Relaxed structures from a DFT study of one Re atom on free-standing pristine monolayer 1T-PtS2

They can include metastable forms and reference structures, such as a clean host or a free molecule. Learned potentials proposed many of the starting structures, and made any amorphous part.

A slab (Pt16ReS32, net moment 1 μB), relaxed in r2SCAN+rVV10:
49
Lattice="14.0943 0 0 -7.0471 12.206 0 0 0 16" pbc="T T F"
Pt 7.285 10.264 6.34
S 7.98 8.146 6.579
S 5.813 11.967 6.634
S 7.946 2.543 6.993
S 0.948 2.577 7.043
S 11.485 2.601 7.003
S -0.842 5.617 7.04
S 2.674 5.613 7.033
S 6.17 5.559 6.981
S 9.766 5.555 6.979
S -2.588 8.693 7.01
S 0.909 8.671 7.025
S 4.434 8.667 6.954
S 2.625 11.715 6.993
S 4.426 2.563 7.06
S -0.863 11.71 7.057
S -4.352 11.758 7.063
Pt -0.844 1.548 8.225
Pt 9.72 1.549 8.235
Pt 7.966 4.582 8.222
Pt -4.375 7.632 8.171
Pt 6.215 7.614 8.16
Pt 4.42 10.724 8.179
Pt 6.199 1.545 8.283
Pt 2.686 1.582 8.344
Pt -2.599 4.6 8.289
Pt 0.92 4.608 8.292
Pt 4.441 4.604 8.282
Pt -0.847 7.657 8.276
Pt 2.684 7.658 8.254
Pt -2.6 10.699 8.316
Pt 0.912 10.703 8.278
Re -6.035 10.854 8.604
S 7.965 6.63 9.422
S 7.977 0.539 9.512
S 11.486 0.523 9.456
S -0.834 3.559 9.536
S 6.22 3.591 9.511
S 9.716 3.575 9.498
S 0.918 6.646 9.531
S -2.631 6.664 9.518
S 4.46 6.673 9.498
S -4.383 9.646 9.545
S -0.834 9.67 9.55
S 2.712 9.686 9.498
S 6.214 9.687 9.458
S 4.453 0.536 9.573
S 2.68 3.628 9.572
S 0.899 0.641 9.66

A slab (Pt16ReS32, net moment 1 μB), relaxed in r2SCAN+rVV10:
49
Lattice="14.0943 0 0 -7.0471 12.206 0 0 0 16" pbc="T T F"
S 4.362 8.399 6.344
S 7.966 8.4 6.346
S 2.636 5.526 6.529
S 6.164 5.497 6.502
S 9.692 5.526 6.529
S -0.883 5.629 6.617
S -2.641 8.671 6.594
S 0.874 8.671 6.594
S 4.378 2.426 6.654
S 7.955 2.423 6.656
S 0.872 2.578 6.712
S 11.455 2.579 6.711
S -0.883 11.683 6.676
S -4.524 11.681 6.794
S 2.758 11.681 6.795
S 6.164 11.691 7.032
Pt 6.164 7.519 7.619
Pt 4.41 4.527 7.789
Pt 7.919 4.526 7.789
Pt 2.641 7.591 7.774
Pt 9.688 7.591 7.774
Pt 4.383 10.406 7.842
Pt 7.945 10.407 7.843
Pt 6.164 1.479 7.931
Pt -2.661 4.649 7.886
Pt 0.895 4.649 7.885
Pt -0.883 7.665 7.856
Pt -2.663 10.668 7.908
Pt 0.897 10.668 7.908
Pt 2.584 1.52 8.001
Pt 9.744 1.521 8.003
Pt -0.883 1.907 8.113
S 4.427 6.582 8.977
S 7.901 6.581 8.977
S 2.669 3.64 9.136
S 6.164 3.555 9.095
S 9.659 3.641 9.137
S -2.664 6.682 9.106
S 0.898 6.682 9.106
S -4.396 9.541 9.108
S 2.63 9.541 9.107
S -0.883 9.666 9.12
S 4.385 0.482 9.197
S 7.943 0.481 9.199
S -0.883 3.913 9.277
Re 6.166 11.743 9.344
S 6.16 9.468 9.383
S 0.771 1.073 9.655
S 11.559 1.073 9.656

A slab (Pt16ReS32, net moment 1 μB), relaxed in r2SCAN+rVV10:
49
Lattice="14.0943 0 0 -7.0471 12.206 0 0 0 16" pbc="T T F"
Pt -0.928 2.313 6.338
S 1.284 2.735 6.634
S 10.986 2.771 6.577
S 4.431 2.506 7.003
S 7.849 2.519 6.976
S -0.883 5.58 6.953
S 2.661 5.623 6.992
S 6.152 5.602 6.992
S 9.651 5.631 6.979
S -2.648 8.632 7.032
S 0.884 8.632 7.024
S -4.414 11.644 7.043
S 2.652 11.649 7.008
S -0.886 11.675 7.039
S 4.401 8.647 7.055
S 7.93 8.639 7.059
S 6.189 11.644 7.062
Pt 2.637 1.504 8.225
Pt 9.672 1.521 8.167
Pt 0.905 4.564 8.178
Pt 4.403 4.561 8.234
Pt 7.908 4.565 8.22
Pt 11.409 4.565 8.158
Pt 6.159 1.499 8.288
Pt -0.881 7.601 8.253
Pt 2.642 7.614 8.277
Pt 6.161 7.613 8.282
Pt 9.69 7.606 8.282
Pt 7.95 10.636 8.343
Pt -2.64 10.654 8.291
Pt 0.883 10.659 8.274
Pt 4.395 10.657 8.314
Re 13.298 1.348 8.602
S 9.681 3.541 9.42
S 4.375 0.491 9.535
S 7.963 0.495 9.515
S 11.423 0.524 9.54
S -0.889 3.529 9.457
S 2.633 3.545 9.456
S 6.161 3.553 9.496
S -2.621 6.555 9.497
S 0.861 6.563 9.497
S 4.401 6.576 9.511
S 7.923 6.572 9.51
S -0.874 9.636 9.53
S 2.621 9.643 9.548
S -4.368 9.619 9.572
S 6.16 9.63 9.572
S 0.984 0.447 9.662

A slab (Pt16ReS32, net moment 1 μB), relaxed in r2SCAN+rVV10:
49
Lattice="14.0943 0 0 -7.0471 12.206 0 0 0 16" pbc="T T F"
S 7.781 8.267 6.364
S -4.114 12.077 6.365
Pt -5.697 10.451 6.519
S 4.45 2.636 6.588
S 7.906 2.597 6.579
S 6.144 5.571 6.588
S -2.716 8.73 6.611
S 9.737 5.58 6.669
S -0.903 5.654 6.73
S 2.605 5.658 6.712
S 0.854 8.698 6.73
S -0.808 11.726 6.669
S 0.866 2.655 6.75
S 4.337 8.665 6.75
S 6.404 11.602 6.791
S 11.554 2.497 6.859
S 2.77 11.694 6.859
Pt 9.581 7.657 7.814
Pt -2.686 10.822 7.814
Pt 6.204 1.579 7.867
Pt 9.71 1.556 7.948
Pt 2.712 1.667 7.91
Pt 4.401 4.621 7.903
Pt 7.937 4.58 7.867
Pt 6.115 7.561 7.91
Pt -0.956 7.713 7.93
Pt -2.644 4.622 7.988
Pt 0.859 4.668 7.998
Pt 2.588 7.665 7.998
Pt 0.877 10.721 7.988
Pt -0.756 1.613 8.136
Pt 4.427 10.591 8.137
S -4.809 9.938 8.805
Re 7.033 11.238 8.869
S 4.447 0.596 9.114
S 6.174 3.597 9.116
S 7.91 6.594 9.114
S 7.935 0.581 9.18
S 9.667 3.58 9.179
S 2.661 3.66 9.219
S 4.364 6.608 9.219
S -2.744 6.738 9.155
S 0.794 6.703 9.229
S -1.005 9.75 9.155
S -0.885 3.72 9.31
S 2.538 9.649 9.31
S 1.131 0.886 9.497
S 6 9.32 9.498
S 12.117 0.166 9.636

A slab (Pt16ReS32, net moment 5 μB), relaxed in r2SCAN+rVV10:
49
Lattice="14.0943 0 0 -7.0471 12.206 0 0 0 16" pbc="T T F"
Pt -5.512 10.245 6.334
S 7.891 8.128 6.571
S -4.043 11.952 6.635
S 7.924 2.529 6.99
S 0.828 2.566 7.042
S 4.382 2.586 7.002
S 6.104 5.539 6.973
S 9.7 5.545 6.976
S -0.898 5.601 7.031
S 2.619 5.605 7.036
S -2.658 8.655 6.951
S 0.868 8.659 7.021
S 4.365 8.681 7.003
S -0.85 11.702 6.991
S 11.444 2.552 7.057
S 2.64 11.698 7.053
S 6.131 11.751 7.059
Pt 2.618 1.536 8.226
Pt 6.149 1.536 8.232
Pt 7.905 4.568 8.217
Pt 6.151 7.618 8.161
Pt 9.655 7.601 8.154
Pt -2.644 10.711 8.177
Pt 9.671 1.533 8.279
Pt 13.183 1.572 8.342
Pt 0.857 4.597 8.29
Pt 4.375 4.587 8.285
Pt 11.429 4.593 8.28
Pt -0.907 7.647 8.25
Pt 2.624 7.645 8.271
Pt 0.866 10.691 8.274
Pt 4.379 10.688 8.309
Re 7.822 10.855 8.598
S 7.904 6.617 9.415
S 4.385 0.511 9.455
S 7.893 0.526 9.509
S 2.611 3.548 9.534
S 6.155 3.562 9.494
S 9.651 3.579 9.507
S 0.859 6.636 9.528
S -2.684 6.663 9.495
S 4.408 6.653 9.512
S 6.17 9.636 9.528
S -4.438 9.675 9.454
S -0.935 9.674 9.494
S 2.614 9.659 9.544
S 11.418 0.523 9.569
S -0.904 3.619 9.571
S 0.875 0.639 9.666

A slab (Pt16ReS32, net moment 3 μB), relaxed in r2SCAN+rVV10:
49
Lattice="14.0943 0 0 -7.0471 12.206 0 0 0 16" pbc="T T F"
Pt -5.686 10.361 6.247
S 7.848 8.198 6.432
S -4.109 11.992 6.495
S -2.679 8.656 6.74
S 7.935 2.539 6.832
S 6.108 5.514 6.812
S 9.701 5.544 6.816
S 4.364 8.646 6.822
S 0.859 8.653 6.838
S -0.835 11.725 6.793
S 2.62 11.702 6.845
S 0.839 2.54 6.947
S 11.508 2.501 6.921
S 4.375 2.586 6.862
S -0.891 5.582 6.865
S 2.61 5.589 6.893
S 6.252 11.656 6.888
Pt 6.144 7.616 8.007
Pt 9.628 7.632 7.973
Pt -2.67 10.715 7.964
Pt 2.632 1.541 8.128
Pt 6.159 1.537 8.069
Pt 9.686 1.517 8.108
Pt 4.381 4.594 8.142
Pt 7.913 4.566 8.066
Pt 11.436 4.575 8.112
Pt -0.925 7.646 8.057
Pt 2.613 7.641 8.101
Pt 0.858 10.686 8.088
Pt 4.388 10.659 8.093
Pt 13.217 1.503 8.241
Pt 0.852 4.589 8.155
Re -6.307 11.11 8.598
S -4.51 9.75 9.152
S 4.411 0.486 9.296
S 7.905 0.52 9.323
S 6.164 3.564 9.345
S 9.665 3.565 9.347
S 7.904 6.63 9.254
S -2.708 6.668 9.3
S -0.969 9.681 9.284
S 2.615 9.667 9.345
S 6.19 9.696 9.308
S 11.417 0.465 9.398
S -0.922 3.613 9.428
S 2.626 3.575 9.414
S 0.83 6.651 9.356
S 4.401 6.663 9.358
S 0.927 0.784 9.753

A slab (Pt16ReS32, net moment 3 μB), relaxed in r2SCAN+rVV10:
49
Lattice="14.0943 0 0 -7.0471 12.206 0 0 0 16" pbc="T T F"
S 5.537 12.061 6.195
S 7.433 9.027 6.456
S -4.982 11.935 6.456
S 4.392 2.534 6.846
S 0.818 2.641 6.77
S 11.307 2.69 6.817
S 6.168 5.61 6.846
S 4.287 8.651 6.77
S 2.443 11.749 6.817
S 7.838 2.595 6.902
S 2.618 5.608 6.934
S -0.862 5.626 7.05
S 0.863 8.614 7.05
S 9.733 5.696 7.051
S -0.947 11.609 7.051
S -2.501 8.564 7.224
Pt -4.809 9.896 7.549
Re 7.074 11.173 7.494
Pt 13.108 1.557 7.92
Pt 4.324 10.756 7.92
Pt 2.559 1.502 7.992
Pt 6.145 7.713 7.992
Pt 9.594 1.581 8.095
Pt 4.411 4.574 8.105
Pt 6.099 1.523 8.162
Pt 0.91 4.545 8.195
Pt -2.641 4.572 8.235
Pt 7.897 4.637 8.162
Pt 2.685 7.62 8.195
Pt 0.886 10.681 8.235
Pt -0.764 7.561 8.44
Pt -4.212 7.551 8.503
Pt -2.479 10.553 8.502
S 0.757 0.466 9.133
S 6.141 9.791 9.132
S 11.396 0.54 9.233
S 4.278 0.52 9.362
S 7.893 0.553 9.414
S -0.854 3.426 9.374
S 2.687 3.483 9.359
S 6.135 3.578 9.368
S 9.634 3.568 9.414
S 4.494 6.611 9.359
S 7.855 6.715 9.362
S 2.772 9.707 9.374
S 1.061 6.508 9.559
S -2.43 6.394 9.727
S -0.586 9.588 9.727
S -4.141 9.511 9.805

A slab (Pt16ReS32, net moment 3 μB), relaxed in r2SCAN+rVV10:
49
Lattice="14.0943 0 0 -7.0471 12.206 0 0 0 16" pbc="T T F"
S 5.905 11.805 6.246
S 0.937 2.56 6.603
S 7.92 2.617 6.645
S 11.427 2.615 6.572
S -0.923 11.736 6.643
S 2.639 11.729 6.586
S 4.416 2.579 6.656
S -0.872 5.628 6.653
S 2.646 5.63 6.678
S 6.196 5.689 6.717
S 9.675 5.689 6.701
S 4.422 8.638 6.704
S -2.646 8.686 6.748
S 0.88 8.659 6.656
S -4.444 11.703 6.695
S 7.908 8.791 6.849
Re 7.626 11.028 7.404
Pt -0.861 1.52 7.759
Pt 9.695 1.566 7.846
Pt 2.67 1.54 7.908
Pt 6.172 1.567 7.9
Pt -2.631 4.599 7.889
Pt 0.892 4.586 7.893
Pt 4.412 4.609 7.913
Pt 7.936 4.634 7.944
Pt -0.862 7.645 7.934
Pt 2.638 7.65 7.931
Pt 0.879 10.719 7.858
Pt 4.398 10.707 7.872
Pt -4.375 7.694 8.029
Pt 6.151 7.68 8.037
Pt -2.619 10.703 7.995
S 0.875 0.423 9.114
S 7.95 0.544 9.107
S 11.476 0.553 9.054
S -0.871 3.499 9.08
S 9.707 3.572 9.136
S 2.621 9.72 9.138
S 4.426 0.554 9.18
S 2.651 3.592 9.155
S 6.173 3.593 9.163
S -2.603 6.586 9.185
S 0.882 6.614 9.169
S 4.359 6.596 9.208
S -0.78 9.682 9.189
S 7.939 6.658 9.261
S 5.765 9.564 9.505
S -3.974 9.518 9.57
Pt 7.967 10.114 9.754
